Relaxed structures: amorphous In90W10 oxide

A learned potential made each cell by melting and quenching, and DFT then relaxed it at 0 K.

A cell of the glass, with its volume free (In34O63W4), relaxed in r2SCAN+rVV10:
101
Lattice="10.955 0 0 0 10.955 0 0 0 10.955" pbc="T T T"
In 5.723 8.162 0.012
O 9.509 7.646 0.234
O 3.13 3.72 0.35
In 9.379 2.801 0.444
In 7.995 5.9 0.551
O 5.774 5.859 0.691
O 7.155 9.759 0.748
O 1.816 0.609 0.786
In 0.461 7.212 0.946
In 3.053 9.879 0.938
In 6.064 0.572 0.975
In 9.293 9.713 1.099
O 0.733 3.172 1.324
O 3.061 6.127 1.617
O 9.789 0.993 1.663
W 2.05 4.612 1.651
O 5.528 3.42 1.929
O 8.282 4.026 1.973
O 4.915 8.264 1.97
O 4.448 0.048 2.317
O 7.643 7.153 2.254
O 0.493 5.543 2.378
In 0.752 1.375 2.539
O 7.1 1.485 2.533
O 10.779 8.467 2.525
In 4.993 6.239 2.585
In 6.54 9.037 2.992
O 2.532 9.478 2.992
O 2.826 3.932 3.096
O 8.476 9.808 3.056
In 9.873 4.424 3.313
W 6.63 3.251 3.352
In 8.834 0.895 3.635
O 2.532 1.218 3.643
In 9.078 7.772 3.67
O 6.307 5.062 3.869
O 10.782 2.736 4.044
W 3.625 10.661 3.991
In 0.836 9.072 4.288
O 10.781 0.108 4.361
O 8.162 2.936 4.364
O 3.778 6.505 4.376
O 5.452 2.49 4.528
O 5.298 10.036 4.512
O 9.3 5.888 4.705
In 3.175 2.828 4.823
O 7.184 7.939 4.762
O 1.416 4.65 5.281
O 1.257 7.182 5.32
O 7.814 0.041 5.412
O 2.481 9.829 5.372
O 10.029 8.636 5.461
W 2.626 5.936 5.623
In 7.24 5.951 5.594
O 3.921 0.853 5.665
In 6.002 0.829 5.949
O 3.845 4.387 6.073
In 10.87 3.082 6.157
In 9.742 10.633 6.243
O 1.817 2.273 6.402
In 10.372 6.741 6.521
In 7.205 8.867 6.641
O 5.758 7.2 6.92
In 2.237 0.317 6.98
O 7.02 4.532 7.035
O 9.367 1.86 7.165
O 10.337 4.75 7.292
O 2.863 6.596 7.344
O 8.392 7.116 7.263
O 5.574 10.052 7.437
In 4.193 8.337 7.641
O 5.746 1.981 7.691
O 0.337 10.717 7.707
In 3.688 3.24 7.8
O 8.574 9.889 7.941
In 7.62 2.959 8.261
O 2.84 9.714 8.278
In 6.324 5.895 8.533
O 0.026 7.459 8.475
O 3.082 1.434 8.735
O 2 4.082 8.779
In 4.919 0.413 9
In 9.771 0.723 9.007
O 4.627 4.645 9.02
In 9.056 8.162 9.14
In 1.024 9.177 9.151
In 0.035 4.629 9.257
In 2.974 5.868 9.547
O 4.426 7.35 9.493
O 10.889 2.403 9.76
O 7.18 4.369 9.836
O 7.251 7.313 9.82
O 8.195 1.723 9.949
O 10.225 9.995 10.177
In 1.923 2.205 10.387
O 5.302 1.805 10.528
O 4.72 10.057 10.619
O 9.647 4.802 10.779
O 1.303 5.646 10.772
In 5.37 3.865 10.86
O 1.832 8.491 10.946
